Relaxed structures: Pnma Sr3GeO(010) on P4/mbm RbAlF4(001)

1 cell of Sr3GeO(010) on 2 of RbAlF4(001), with [001] along [110]; the film is strained by +0.8% and +0.7% in the plane and −0.2% along its normal. The learned potential PET-MAD placed the film on the substrate, for up to three pairs of terminations. DFT then relaxed up to 6 Å on each side of the interface, with the rest of the substrate held and the rest of the film rigid, and the same atoms of each slab alone.

The interface (12 Al, 48 F, 10 Ge, 10 O, 12 Rb and 30 Sr atoms), relaxed in r2SCAN+rVV10:
122
Lattice="5.0745 5.0745 0 -5.0745 5.0745 0 0 0 57.6" pbc="T T F"
Rb -0.005 2.533 6.988
Rb -0.005 7.608 6.988
F 2.532 2.54 7.786
F -0.01 5.07 7.786
F 5.064 5.07 7.786
F 2.532 7.615 7.786
F -1.023 1.52 9.55
Al 2.531 2.537 9.555
F 1.009 3.552 9.553
F -1.512 4.043 9.565
F 3.562 4.043 9.565
Al -0.007 5.074 9.555
Al 5.068 5.074 9.555
F -3.575 6.105 9.554
F 1.499 6.105 9.554
F -1.023 6.595 9.55
Al 2.531 7.612 9.555
F 1.009 8.627 9.553
F -0.003 0.003 11.316
F 2.53 2.534 11.317
F -0.003 5.077 11.316
F 2.53 7.608 11.317
Rb 0 2.537 12.703
Rb -2.537 5.074 12.703
Rb 2.537 5.074 12.703
Rb 0 7.612 12.703
F 0 0 14.057
F -2.537 2.537 14.057
F 2.537 2.537 14.057
F 0 5.074 14.057
Al 0 0 15.82
F -1.022 1.515 15.82
Al -2.537 2.537 15.82
Al 2.537 2.537 15.82
F 1.022 3.559 15.82
F -1.515 4.053 15.82
F 3.559 4.053 15.82
Al 0 5.074 15.82
F -3.559 6.096 15.82
F 1.515 6.096 15.82
F -1.022 6.59 15.82
F 1.022 8.634 15.82
F 0 0 17.582
F -2.537 2.537 17.582
F 2.537 2.537 17.582
F 0 5.074 17.582
Rb 0 2.537 18.936
Rb -2.537 5.074 18.936
Rb 2.537 5.074 18.936
Rb 0 7.612 18.936
F -2.627 2.735 20.311
F 0.128 9.914 20.34
F 2.483 2.744 20.391
F 0.114 4.952 20.36
F -0.947 1.523 21.69
F -0.969 6.637 21.908
Al -2.437 2.57 22.041
F -3.498 6.14 21.997
F 1.587 6.141 21.999
F -1.415 4.08 22.135
Al -4.998 5.104 22.067
Al 0.058 5.143 22.11
Al -2.468 7.634 22.138
F 3.643 4.069 22.247
F 1.1 3.614 22.404
F 1.141 8.695 22.383
F -2.136 2.298 23.737
F -0.041 0.38 23.794
F 0.045 5.369 23.86
F -2.42 7.459 23.926
Rb 2.507 5.08 24.944
Sr 0.124 2.55 25.063
Rb 1.222 8.682 25.365
O -1.351 3.906 25.995
Sr -1.243 6.118 26.073
Ge 1.204 1.35 28.079
Sr -1.643 3.419 28.235
Sr 3.76 4.32 28.328
Ge 1.083 6.369 28.342
Sr -1.264 6.427 30.399
Sr 1.037 3.685 30.454
O 3.586 3.949 30.718
O -1.473 3.9 30.785
Sr -4.001 4.143 30.972
Sr 3.316 6.464 31.136
Ge 0.947 1.456 33.248
Sr 3.338 3.586 33.248
Sr -1.167 4.177 33.248
Ge 0.978 6.56 33.248
Sr -4.024 4.164 35.469
Sr 3.338 6.452 35.462
O -1.489 3.913 35.759
O 3.586 3.911 35.76
Sr 1.046 3.663 36.051
Sr -1.238 6.449 36.057
Ge 1.145 1.297 38.27
Sr -1.807 3.65 38.27
Sr 3.837 4.237 38.272
Ge 1.121 6.341 38.271
Sr 1.047 3.663 40.491
Sr -1.239 6.449 40.485
O -1.487 3.913 40.781
O 3.585 3.911 40.782
Sr -4.024 4.162 41.075
Sr 3.338 6.451 41.08
Ge 0.947 1.456 43.293
Sr 3.338 3.586 43.293
Sr -1.167 4.177 43.294
Ge 0.978 6.56 43.293
Sr -3.997 4.206 45.479
Sr 3.284 6.461 45.479
O -1.518 3.861 45.772
O 3.647 3.938 45.841
Sr 1.018 3.597 46.158
Sr -1.197 6.407 46.18
Ge -3.771 6.341 48.248
Sr 3.943 4.441 48.299
Ge 1.122 6.065 48.292
Sr -2.127 3.436 48.571
Sr -1.246 6.282 50.342
Sr 0.905 3.518 50.396
O -1.181 4.109 50.579

The strained slab of Pnma Sr3GeO(010) alone (10 Ge, 10 O and 30 Sr atoms), relaxed in r2SCAN+rVV10:
50
Lattice="5.0745 5.0745 0 -5.0745 5.0745 0 0 0 38.4" pbc="T T F"
O -1.094 4.204 6.884
Sr 0.989 3.599 7.091
Sr -1.132 6.378 7.151
Sr -2.011 3.542 8.925
Sr 4.042 4.52 9.219
Ge 1.195 6.164 9.219
Ge -3.664 6.463 9.241
Sr 1.104 3.712 11.345
Sr -1.125 6.503 11.322
O 3.736 4.04 11.636
O -1.423 3.963 11.712
Sr -3.901 4.283 12.012
Sr 3.393 6.556 12.014
Ge 1.043 1.549 14.178
Sr 3.434 3.68 14.177
Sr -1.071 4.27 14.178
Ge 1.074 6.653 14.178
Sr -3.928 4.257 16.398
Sr 3.434 6.545 16.391
O -1.393 4.007 16.689
O 3.682 4.005 16.69
Sr 1.143 3.757 16.98
Sr -1.142 6.543 16.987
Ge 1.242 1.39 19.2
Sr -1.711 3.744 19.2
Sr 3.933 4.331 19.202
Ge 1.217 6.434 19.201
Sr 1.143 3.756 21.421
Sr -1.143 6.543 21.415
O -1.391 4.006 21.711
O 3.681 4.005 21.712
Sr -3.928 4.255 22.005
Sr 3.434 6.545 22.01
Ge 1.043 1.549 24.223
Sr 3.434 3.68 24.223
Sr -1.071 4.27 24.224
Ge 1.074 6.653 24.223
Sr -3.901 4.3 26.409
Sr 3.38 6.554 26.409
O -1.422 3.954 26.701
O 3.744 4.031 26.771
Sr 1.114 3.69 27.088
Sr -1.101 6.5 27.11
Sr 4.039 4.534 29.229
Ge 1.218 6.158 29.222
Ge -3.675 6.435 29.178
Sr -2.031 3.53 29.501
Sr 1.001 3.611 31.326
Sr -1.15 6.376 31.272
O -1.084 4.202 31.509
